Relaxed structures from a DFT study of these cases:
- the reaction Zr(py)* + pyridine(g) → Zr(py)2* (py = pyridine) at the added Zr atom (originally bonded to 6 F) on β-ZrF4(100) with one added ZrF4 unit
- the reaction Zr(py)2* + 4 F* → ZrF4(py)2(g) (py = pyridine) at the added Zr atom (originally bonded to 6 F) on β-ZrF4(100) with one added ZrF4 unit
- the reaction Zr* + 4 F* → ZrF4(g) at the added Zr atom (originally bonded to 6 F) on β-ZrF4(100) with one added ZrF4 unit
- the reaction Zr* + 4 F* + 2 pyridine(g) → ZrF4(py)2(g) (py = pyridine) at the added Zr atom (originally bonded to 6 F) on β-ZrF4(100) with one added ZrF4 unit
- the etch reaction ZrF4(s) + 2 pyridine(g) → ZrF4(py)2(g) (py = pyridine) of bulk ZrF4 (C2/c)
- the added Zr atom (originally bonded to 6 F) carrying 1 py (py = pyridine) on β-ZrF4(100) with one added ZrF4 unit
- the added Zr atom (originally bonded to 6 F) carrying 2 py (py = pyridine) on β-ZrF4(100) with one added ZrF4 unit

They can include metastable forms and reference structures, such as a clean host or a free molecule. Learned potentials proposed many of the starting structures, and made any amorphous part.

A slab (C10F132H10N2Zr33), relaxed in r2SCAN+rVV10 with the first 54 atoms held:
187
Lattice="12.5928 0 0 3.1541 12.1914 0 0 0 35" pbc="T T F"
F 8.293 0.229 6.013
F 3.203 1.425 6
F 3.574 6.325 6.014
F 11.076 7.521 6
F 10.513 4.226 6.604
F 6.764 6.041 6.618
F 5.794 10.322 6.604
F 14.638 12.137 6.617
F 1.495 4.386 6.896
F 9.369 10.482 6.896
F 5.878 0.895 7.079
F 13.751 6.991 7.079
F 4.005 3.724 7.285
F 11.879 9.819 7.285
Zr 4.113 1.719 7.613
Zr 2.83 5.574 7.57
Zr 11.987 7.815 7.613
Zr 10.704 11.67 7.57
F 10.845 2.102 8.087
F 6.126 8.197 8.088
F 8.74 5.354 8.188
F 4.021 11.45 8.188
F 11.486 5.972 8.32
F 6.767 12.068 8.32
F 4.787 5.819 8.4
F 12.66 11.915 8.4
Zr 11.532 0.152 8.48
Zr 10.416 4.125 8.471
Zr 6.812 6.248 8.48
Zr 5.697 10.221 8.471
F 7.436 0.999 9.049
F 2.662 2.151 9
F 2.717 7.094 9.049
F 10.536 8.247 9.001
F 0.376 1.393 9.327
F 5.309 2.244 9.284
F 8.855 3.015 9.265
F 12.305 3.808 9.312
F 6.688 4.335 9.289
F 8.249 7.488 9.327
F 13.182 8.34 9.285
F 4.135 9.111 9.265
F 7.586 9.904 9.312
F 14.561 10.431 9.289
F 2.225 4.56 9.396
F 10.1 10.656 9.396
F 10.72 0.757 10.428
Zr 7.088 2.545 10.386
Zr 1.327 2.974 10.4
F 10.132 5.055 10.414
F 6.001 6.853 10.428
Zr 2.369 8.641 10.386
Zr 9.201 9.069 10.4
F 5.413 11.15 10.414
F 6.202 0.952 11.423
F 1.821 1.185 11.438
F 14.056 7.054 11.436
F 10.992 9.465 11.449
F 8.639 1.64 11.496
F 3.085 3.327 11.504
F 8.033 4.046 11.475
F 13.376 4.649 11.518
F 9.704 7.291 11.454
F 3.912 7.734 11.501
F 3.312 10.145 11.475
F 8.69 10.741 11.539
F 12.279 2.454 11.561
F 5.631 3.484 11.566
F 7.559 8.556 11.56
F 13.501 9.556 11.557
Zr 4.664 11.49 12.343
F 12.207 0.087 12.382
Zr 10.602 1.461 12.373
F 10.296 3.486 12.391
Zr 9.38 5.384 12.359
F 7.49 6.182 12.362
Zr 5.89 7.559 12.356
F 5.568 9.581 12.385
F 6.664 11.803 12.743
F 5.087 5.695 12.755
F 11.393 5.693 12.765
F 12.958 11.776 12.759
F 4.59 1.794 13.126
F 2.685 5.158 13.095
Zr 13.402 5.975 13.135
Zr 4.311 3.822 13.184
F 12.491 7.89 13.238
Zr 12.156 9.91 13.167
F 10.559 11.306 13.165
Zr 8.679 12.101 13.151
F 10.408 8.934 13.831
F 1.518 0.679 13.948
F 6.878 1.332 13.921
F 2.226 7.325 13.922
F 9.307 1.779 14.007
F 13.104 4.021 13.992
F 9.372 6.718 13.97
F 4.604 7.888 14.004
F 14.158 9.756 14.011
F 8.251 10.188 13.98
F 11.807 1.878 14.065
F 2.701 2.845 14.101
F 6.199 3.673 14.126
F 8.658 4.28 14.071
F 7.08 7.951 14.059
F 3.962 10.433 14.072
F 4.867 0.249 15.113
Zr 0.976 2.321 15.13
F 4.127 4.659 15.103
F 12.779 6.214 15.092
Zr 8.835 8.47 15.072
Zr 3.081 8.797 15.066
F 12.03 10.518 15.108
Zr 7.818 2.688 15.169
F 9.721 10.13 16.007
F 0.174 0.657 16.142
F 8.075 0.761 16.097
F 10.574 7.731 16.112
F 13.908 8.246 16.085
F 8.191 6.823 16.202
F 4.83 9.213 16.229
F 2.579 1.453 16.259
F 6.077 2.256 16.292
F 9.53 2.894 16.343
F 1.864 3.928 16.269
F 3.511 7.047 16.255
F 12.148 3.061 16.437
F 7.453 9.181 16.417
F 7.479 4.298 16.496
F 15.231 10.225 16.519
F 11.372 5.396 17.034
Zr 12.361 7.206 16.99
F 13.272 11.773 16.964
Zr 4.498 1.141 17.053
Zr 3.352 5.134 17.063
F 5.415 5.463 17.211
Zr 11.159 11.128 17.156
F 6.756 11.461 17.165
F 4.053 3.18 17.37
F 12.176 9.327 17.387
F 14.056 6.098 17.483
F 9.309 12.18 17.534
Zr 15.091 11.839 17.79
Zr 7.368 5.888 17.88
Zr 5.937 9.699 17.886
Zr 10.754 3.561 17.987
F 6.232 7.623 17.984
F 4.471 11.341 18.043
F 9.231 5.006 18.188
F 11.657 1.544 18.38
F 10.009 9.85 18.512
F 11.919 7.234 18.841
F 11.642 11.886 18.832
F 4.175 1.108 18.923
F 3.426 5.231 18.945
F 8.578 7.355 18.871
F 9.507 2.68 19.142
F 7.485 9.762 19.146
F 12.03 4.089 19.294
F 4.773 9.224 19.315
F 14.658 11.021 19.433
F 6.839 5.104 19.529
Zr 9.247 8.904 20.232
H 10.668 11.717 20.718
F 10.923 9.422 21.014
H 8.167 6.084 21.133
N 8.764 11.034 21.116
C 9.688 12.005 21.066
N 10.063 6.901 21.189
H 7.02 1.874 21.319
C 6.25 1.121 21.423
C 9.201 5.89 21.38
H 12.006 7.561 21.36
C 11.35 6.718 21.522
F 7.843 8.469 21.476
H 6.827 10.516 21.594
C 7.535 11.335 21.565
C 4.981 1.432 21.882
C 9.598 4.659 21.868
C 4.036 0.419 21.969
H 8.867 3.869 21.973
C 11.817 5.52 22.03
H 4.726 2.449 22.155
C 10.932 4.467 22.196
H 3.033 0.612 22.325
H 12.868 5.418 22.263
H 11.275 3.509 22.564

A slab (C10F132H10N2Zr33), relaxed in r2SCAN+rVV10 with the first 54 atoms held:
187
Lattice="12.5928 0 0 3.1541 12.1914 0 0 0 35" pbc="T T F"
F 8.293 0.229 6.013
F 3.203 1.425 6
F 3.574 6.325 6.014
F 11.076 7.521 6
F 10.513 4.226 6.604
F 6.764 6.041 6.618
F 5.794 10.322 6.604
F 14.638 12.137 6.617
F 1.495 4.386 6.896
F 9.369 10.482 6.896
F 5.878 0.895 7.079
F 13.751 6.991 7.079
F 4.005 3.724 7.285
F 11.879 9.819 7.285
Zr 4.113 1.719 7.613
Zr 2.83 5.574 7.57
Zr 11.987 7.815 7.613
Zr 10.704 11.67 7.57
F 10.845 2.102 8.087
F 6.126 8.197 8.088
F 8.74 5.354 8.188
F 4.021 11.45 8.188
F 11.486 5.972 8.32
F 6.767 12.068 8.32
F 4.787 5.819 8.4
F 12.66 11.915 8.4
Zr 11.532 0.152 8.48
Zr 10.416 4.125 8.471
Zr 6.812 6.248 8.48
Zr 5.697 10.221 8.471
F 7.436 0.999 9.049
F 2.662 2.151 9
F 2.717 7.094 9.049
F 10.536 8.247 9.001
F 0.376 1.393 9.327
F 5.309 2.244 9.284
F 8.855 3.015 9.265
F 12.305 3.808 9.312
F 6.688 4.335 9.289
F 8.249 7.488 9.327
F 13.182 8.34 9.285
F 4.135 9.111 9.265
F 7.586 9.904 9.312
F 14.561 10.431 9.289
F 2.225 4.56 9.396
F 10.1 10.656 9.396
F 10.72 0.757 10.428
Zr 7.088 2.545 10.386
Zr 1.327 2.974 10.4
F 10.132 5.055 10.414
F 6.001 6.853 10.428
Zr 2.369 8.641 10.386
Zr 9.201 9.069 10.4
F 5.413 11.15 10.414
F 6.206 0.943 11.416
F 1.818 1.19 11.437
F 14.05 7.054 11.439
F 10.998 9.475 11.442
F 8.639 1.642 11.506
F 3.082 3.327 11.51
F 8.034 4.049 11.476
F 13.371 4.653 11.518
F 9.708 7.29 11.455
F 3.908 7.729 11.486
F 3.311 10.148 11.463
F 8.701 10.734 11.55
F 12.273 2.46 11.557
F 5.64 3.475 11.577
F 7.561 8.556 11.565
F 13.498 9.556 11.558
Zr 5.886 7.558 12.35
Zr 4.663 11.493 12.34
F 12.206 0.092 12.373
Zr 10.602 1.46 12.378
F 10.291 3.486 12.398
Zr 9.378 5.383 12.363
F 7.49 6.184 12.367
F 5.565 9.578 12.384
F 5.094 5.683 12.734
F 6.667 11.804 12.731
F 11.389 5.685 12.782
F 12.954 11.776 12.78
F 4.581 1.796 13.11
F 2.688 5.16 13.083
Zr 13.404 5.974 13.132
Zr 8.68 12.11 13.147
Zr 4.312 3.826 13.194
F 12.475 7.882 13.235
Zr 12.151 9.9 13.162
F 10.561 11.31 13.201
F 10.372 8.935 13.799
F 6.885 1.36 13.9
F 2.206 7.309 13.936
F 1.527 0.688 13.951
F 9.326 1.791 14.038
F 13.117 4.037 14.007
F 9.358 6.714 13.972
F 4.572 7.853 13.96
F 14.153 9.747 14.003
F 8.227 10.201 13.997
F 3.928 10.445 14.028
F 11.823 1.881 14.057
F 2.714 2.86 14.132
F 8.653 4.269 14.088
F 7.059 7.955 14.07
F 6.178 3.669 14.166
F 4.879 0.279 15.094
Zr 0.98 2.322 15.143
F 4.125 4.701 15.105
F 12.756 6.234 15.11
Zr 8.813 8.474 15.068
Zr 3.095 8.798 15.06
F 12.032 10.438 15.128
Zr 7.816 2.683 15.191
F 8.066 0.69 16.045
F 4.898 9.246 16.036
F 9.719 10.112 15.998
F 10.61 7.745 16.056
F 13.889 8.258 16.063
F 0.177 0.649 16.157
F 8.209 6.826 16.208
F 2.562 1.492 16.283
F 6.117 2.211 16.34
F 1.853 3.982 16.29
F 3.489 7.059 16.269
F 12.132 3.054 16.409
F 9.485 2.819 16.458
F 7.47 4.31 16.502
F 7.47 9.172 16.476
F 2.694 10.214 16.528
F 11.406 5.389 17.034
Zr 12.361 7.203 16.959
F 6.682 11.466 17.047
F 13.282 11.713 16.959
Zr 4.486 1.104 17.055
Zr 3.373 5.142 17.079
Zr 11.17 11.098 17.12
F 4.082 3.182 17.335
F 5.421 5.524 17.256
F 12.237 9.296 17.454
F 9.279 12.102 17.513
F 14.016 6.17 17.57
Zr 15.108 11.806 17.809
Zr 7.414 5.903 17.916
Zr 5.867 9.688 17.861
Zr 10.793 3.553 18.013
F 6.333 7.649 18.119
F 9.265 4.974 18.162
F 4.482 11.428 18.167
F 11.592 1.518 18.341
F 10.058 9.719 18.494
F 4.246 8.999 18.639
F 11.453 7.281 18.759
F 11.587 11.921 18.773
F 4.166 1.082 18.922
F 8.69 7.311 18.874
F 3.393 5.183 18.96
F 12.244 4.054 19.148
F 9.699 2.823 19.403
F 6.945 10.046 19.391
F 6.903 5.07 19.543
F 14.561 11.08 19.468
Zr 10.069 8.457 20.15
H 8.433 11.107 20.535
H 5.554 1.337 20.943
H 12 5.993 20.942
C 9.382 11.508 20.869
N 10.389 10.631 21.013
C 6.389 0.67 21.104
F 11.745 8.341 21.086
N 9.978 6.323 21.182
F 8.549 8.657 21.285
C 11.089 5.591 21.361
C 11.582 11.082 21.427
C 7.634 1.139 21.498
H 7.952 6.491 21.521
H 12.366 10.343 21.517
H 7.805 2.2 21.626
C 8.662 0.23 21.682
C 8.82 5.87 21.686
H 9.656 0.546 21.97
C 11.081 4.391 22.048
H 12.001 3.831 22.147
C 8.737 4.687 22.397
C 9.887 3.934 22.584
H 7.779 4.375 22.792
H 9.851 3.003 23.138

A slab (C10F132H10N2Zr33), relaxed in r2SCAN+rVV10 with the first 54 atoms held:
187
Lattice="12.5928 0 0 3.1541 12.1914 0 0 0 35" pbc="T T F"
F 8.293 0.229 6.013
F 3.203 1.425 6
F 3.574 6.325 6.014
F 11.076 7.521 6
F 10.513 4.226 6.604
F 6.764 6.041 6.618
F 5.794 10.322 6.604
F 14.638 12.137 6.617
F 1.495 4.386 6.896
F 9.369 10.482 6.896
F 5.878 0.895 7.079
F 13.751 6.991 7.079
F 4.005 3.724 7.285
F 11.879 9.819 7.285
Zr 4.113 1.719 7.613
Zr 2.83 5.574 7.57
Zr 11.987 7.815 7.613
Zr 10.704 11.67 7.57
F 10.845 2.102 8.087
F 6.126 8.197 8.088
F 8.74 5.354 8.188
F 4.021 11.45 8.188
F 11.486 5.972 8.32
F 6.767 12.068 8.32
F 4.787 5.819 8.4
F 12.66 11.915 8.4
Zr 11.532 0.152 8.48
Zr 10.416 4.125 8.471
Zr 6.812 6.248 8.48
Zr 5.697 10.221 8.471
F 7.436 0.999 9.049
F 2.662 2.151 9
F 2.717 7.094 9.049
F 10.536 8.247 9.001
F 0.376 1.393 9.327
F 5.309 2.244 9.284
F 8.855 3.015 9.265
F 12.305 3.808 9.312
F 6.688 4.335 9.289
F 8.249 7.488 9.327
F 13.182 8.34 9.285
F 4.135 9.111 9.265
F 7.586 9.904 9.312
F 14.561 10.431 9.289
F 2.225 4.56 9.396
F 10.1 10.656 9.396
F 10.72 0.757 10.428
Zr 7.088 2.545 10.386
Zr 1.327 2.974 10.4
F 10.132 5.055 10.414
F 6.001 6.853 10.428
Zr 2.369 8.641 10.386
Zr 9.201 9.069 10.4
F 5.413 11.15 10.414
F 14.088 7.048 11.438
F 9.705 7.29 11.437
F 10.992 9.415 11.448
F 6.188 0.987 11.464
F 1.84 1.196 11.457
F 8.638 1.625 11.484
F 3.103 3.362 11.488
F 5.612 3.494 11.546
F 8.033 4.029 11.473
F 3.931 7.747 11.512
F 3.319 10.144 11.473
F 8.656 10.75 11.515
F 12.285 2.458 11.563
F 13.419 4.629 11.578
F 7.553 8.556 11.554
F 13.514 9.587 11.559
Zr 9.384 5.388 12.331
F 7.489 6.171 12.322
F 12.228 0.101 12.356
Zr 10.607 1.469 12.36
F 10.295 3.484 12.367
Zr 5.893 7.559 12.371
F 5.584 9.596 12.418
Zr 4.669 11.483 12.351
F 5.083 5.7 12.81
F 11.392 5.675 12.767
F 6.675 11.811 12.776
F 13.004 11.785 12.752
F 10.586 11.312 12.963
F 12.459 7.89 13.12
Zr 12.166 9.929 13.13
F 4.634 1.795 13.227
Zr 4.301 3.808 13.17
F 2.684 5.181 13.226
Zr 13.389 6.004 13.195
Zr 8.697 12.078 13.163
F 2.594 2.803 13.95
F 9.389 6.767 13.913
F 2.215 7.43 13.882
F 1.488 0.607 13.991
F 9.29 1.802 13.969
F 6.289 3.635 14.015
F 8.676 4.354 14.035
F 4.636 7.939 14.048
F 7.124 7.91 14.034
F 10.543 9.017 14.001
F 8.385 10.154 13.981
F 6.92 1.193 14.071
F 11.802 1.861 14.081
F 13.048 4.07 14.086
F 3.874 10.398 14.069
F 13.985 9.742 14.16
F 11.914 10.961 15.023
F 4.883 0.163 15.142
Zr 0.974 2.31 15.122
Zr 7.845 2.76 15.139
F 4.194 4.42 15.135
F 12.768 6.352 15.12
Zr 8.88 8.387 15.11
Zr 3.076 8.788 15.137
F 10.566 7.585 16.039
F 9.641 3.147 16.131
F 3.571 6.907 16.103
F 0.218 0.692 16.249
F 2.658 1.414 16.18
F 6.051 2.292 16.22
F 1.934 3.792 16.238
F 7.33 9.167 16.235
F 9.693 10.028 16.199
F 8.268 1.001 16.288
F 8.169 6.822 16.288
F 14.083 8.192 16.265
F 15.07 10.421 16.421
F 12.174 3.09 16.488
F 7.463 4.294 16.482
F 4.667 9.187 16.486
F 12.133 9.393 16.935
Zr 11.179 11.213 16.947
Zr 4.529 1.172 17.024
Zr 3.35 5.094 17.057
F 5.409 5.452 17.207
Zr 12.382 7.281 17.198
F 6.821 11.465 17.219
F 14.066 5.91 17.325
F 6.278 0.051 17.438
F 11.503 5.437 17.397
F 4.047 3.148 17.476
F 13.099 11.753 17.614
Zr 6.137 9.679 17.93
Zr 15.169 11.81 17.891
Zr 10.719 3.489 17.968
Zr 7.329 5.818 17.967
F 6.183 7.621 18.03
F 4.501 11.195 18.075
F 9.192 4.884 18.221
F 11.76 1.521 18.44
F 10.781 7.81 18.519
F 9.348 2.336 18.674
F 8.05 9.637 18.705
F 10.701 10.45 18.715
F 13.266 7.767 18.811
F 4.355 1.065 18.909
F 3.435 5.306 18.931
F 8.392 7.13 19.074
F 6.759 4.864 19.504
F 11.638 3.912 19.576
F 14.903 11.058 19.599
F 5.572 9.56 19.735
Zr 9.636 8.801 20.035
H 11.064 11.662 20.671
H 12.307 7.289 20.95
N 9.13 10.995 20.906
F 11.214 9.285 21.01
C 10.069 11.949 20.98
N 10.313 6.784 21.096
H 8.373 6.13 21.338
C 11.612 6.559 21.341
F 8.246 8.495 21.325
H 7.168 10.484 21.272
C 7.893 11.285 21.331
C 6.644 1.037 21.433
H 7.432 1.778 21.435
C 9.41 5.904 21.549
C 4.397 0.342 21.823
C 5.359 1.339 21.859
H 3.381 0.525 22.148
C 12.048 5.461 22.062
H 5.114 2.335 22.207
H 13.108 5.322 22.225
C 9.771 4.78 22.269
C 11.113 4.556 22.538
H 9.003 4.102 22.617
H 11.425 3.685 23.101

A slab (C10F132H10N2Zr33), relaxed in r2SCAN+rVV10 with the first 54 atoms held:
187
Lattice="12.5928 0 0 3.1541 12.1914 0 0 0 35" pbc="T T F"
F 8.293 0.229 6.013
F 3.203 1.425 6
F 3.574 6.325 6.014
F 11.076 7.521 6
F 10.513 4.226 6.604
F 6.764 6.041 6.618
F 5.794 10.322 6.604
F 14.638 12.137 6.617
F 1.495 4.386 6.896
F 9.369 10.482 6.896
F 5.878 0.895 7.079
F 13.751 6.991 7.079
F 4.005 3.724 7.285
F 11.879 9.819 7.285
Zr 4.113 1.719 7.613
Zr 2.83 5.574 7.57
Zr 11.987 7.815 7.613
Zr 10.704 11.67 7.57
F 10.845 2.102 8.087
F 6.126 8.197 8.088
F 8.74 5.354 8.188
F 4.021 11.45 8.188
F 11.486 5.972 8.32
F 6.767 12.068 8.32
F 4.787 5.819 8.4
F 12.66 11.915 8.4
Zr 11.532 0.152 8.48
Zr 10.416 4.125 8.471
Zr 6.812 6.248 8.48
Zr 5.697 10.221 8.471
F 7.436 0.999 9.049
F 2.662 2.151 9
F 2.717 7.094 9.049
F 10.536 8.247 9.001
F 0.376 1.393 9.327
F 5.309 2.244 9.284
F 8.855 3.015 9.265
F 12.305 3.808 9.312
F 6.688 4.335 9.289
F 8.249 7.488 9.327
F 13.182 8.34 9.285
F 4.135 9.111 9.265
F 7.586 9.904 9.312
F 14.561 10.431 9.289
F 2.225 4.56 9.396
F 10.1 10.656 9.396
F 10.72 0.757 10.428
Zr 7.088 2.545 10.386
Zr 1.327 2.974 10.4
F 10.132 5.055 10.414
F 6.001 6.853 10.428
Zr 2.369 8.641 10.386
Zr 9.201 9.069 10.4
F 5.413 11.15 10.414
F 14.116 7.03 11.441
F 9.704 7.28 11.424
F 3.31 10.173 11.436
F 6.185 0.968 11.454
F 1.83 1.19 11.467
F 8.631 1.64 11.486
F 3.09 3.334 11.493
F 8.016 4.066 11.462
F 3.925 7.756 11.488
F 10.966 9.399 11.495
F 8.651 10.743 11.528
F 12.282 2.465 11.557
F 5.61 3.461 11.558
F 13.388 4.64 11.553
F 7.554 8.555 11.551
F 13.518 9.564 11.576
Zr 9.38 5.401 12.336
F 12.218 0.115 12.385
Zr 10.607 1.471 12.369
F 10.276 3.485 12.352
F 7.492 6.202 12.39
Zr 5.888 7.56 12.373
F 5.567 9.591 12.409
Zr 4.662 11.485 12.355
F 5.09 5.675 12.75
F 12.986 11.769 12.707
F 11.382 5.646 12.797
F 6.674 11.782 12.817
F 10.567 11.266 13.012
F 2.696 5.182 13.129
Zr 13.394 5.984 13.145
F 12.451 7.855 13.058
F 4.611 1.784 13.234
Zr 4.293 3.805 13.176
Zr 12.169 9.912 13.152
Zr 8.701 12.083 13.167
F 9.418 6.844 13.916
F 1.484 0.596 14.024
F 6.932 1.242 13.993
F 9.314 1.81 13.97
F 2.597 2.815 14.012
F 6.253 3.664 14.043
F 8.661 4.385 14.026
F 2.137 7.325 14.034
F 4.552 7.857 13.966
F 8.438 10.115 14.012
F 3.8 10.376 13.977
F 11.843 1.927 14.073
F 13.106 4.135 14.136
F 7.075 8.019 14.061
F 10.672 8.978 14.218
F 13.953 9.675 14.204
F 11.98 11.068 14.974
Zr 7.834 2.787 15.137
F 4.156 4.514 15.113
F 12.611 6.395 15.109
F 4.961 0.128 15.156
Zr 0.975 2.287 15.191
Zr 8.838 8.399 15.18
Zr 3.113 8.792 15.157
F 9.663 3.201 16.078
F 7.994 6.708 16.055
F 4.891 9.249 16.083
F 8.251 1.038 16.224
F 2.681 1.384 16.228
F 6.042 2.224 16.199
F 3.604 6.965 16.21
F 9.73 10.081 16.249
F 12.744 0.721 16.291
F 1.929 3.839 16.299
F 10.404 7.506 16.344
F 14.112 8.202 16.371
F 15.268 10.367 16.442
F 12.184 3.154 16.507
F 7.441 4.231 16.524
F 7.466 9.092 16.524
F 12.069 9.308 16.699
Zr 11.286 11.258 16.881
Zr 12.385 7.23 16.981
Zr 4.566 1.102 17.073
Zr 3.397 5.091 17.079
F 5.403 5.441 17.235
F 7.013 11.382 17.267
F 13.229 11.867 17.305
F 4.074 3.127 17.433
F 11.535 5.476 17.508
F 14.052 6.033 17.456
F 6.425 0.023 17.558
F 4.684 11.47 17.848
Zr 7.39 5.907 17.949
Zr 5.904 9.677 17.936
Zr 10.661 3.416 17.966
Zr 15.256 11.743 18.028
F 6.126 7.622 18.128
F 9.193 4.848 18.218
F 11.616 1.516 18.373
F 9.208 2.284 18.524
F 8.561 7.27 18.637
F 4.14 9.226 18.66
F 11.406 10.529 18.772
F 12.332 7.977 18.852
F 14.092 10.166 18.878
F 4.475 1.106 18.966
F 3.393 5.183 18.965
F 6.806 5.074 19.567
F 6.788 9.95 19.588
F 11.42 3.865 19.669
F 3.106 11.866 19.874
Zr 12.68 9.644 20.366
H 9.926 11.289 20.643
H 5.921 1.396 20.942
C 10.6 12.101 20.887
H 12.09 6.54 20.967
N 13.8 7.703 21.015
N 11.905 11.788 20.993
C 6.977 1.197 21.065
H 3.011 8.709 21.088
C 13.157 6.532 21.155
C 2.535 7.746 21.221
F 11.144 8.951 21.247
C 9.622 0.571 21.309
H 10.659 0.274 21.395
C 7.883 2.208 21.36
C 9.224 1.883 21.497
H 7.549 3.233 21.457
C 13.814 5.371 21.518
H 13.253 4.451 21.603
C 3.258 6.624 21.578
H 9.969 2.637 21.71
C 2.591 5.419 21.735
H 4.329 6.699 21.704
F 13.94 10.246 21.671
H 3.137 4.521 21.997

A molecule (C10F4H10N2Zr), relaxed in r2SCAN+rVV10:
27
C10F4H10N2Zr
Zr 1.21 -2.067 -0.142
F 2.458 -2.606 -1.504
F 1.149 -3.552 1.08
F -0.472 -2.402 -1.106
F 2.385 -0.865 0.881
N -0.413 -0.954 1.327
C -1.725 -1.198 1.198
C -2.671 -0.658 2.053
C -2.248 0.169 3.084
C -0.891 0.423 3.221
C -0.008 -0.158 2.326
H -1.999 -1.848 0.376
H -3.718 -0.887 1.908
H -2.964 0.607 3.769
H -0.514 1.058 4.011
H 1.061 0.002 2.388
N 0.952 0.033 -1.39
C -0.002 0.17 -2.322
C -0.125 1.31 -3.099
C 0.773 2.35 -2.911
C 1.764 2.21 -1.95
C 1.819 1.039 -1.211
H -0.672 -0.674 -2.429
H -0.912 1.372 -3.839
H 0.704 3.254 -3.504
H 2.488 2.992 -1.769
H 2.569 0.879 -0.447
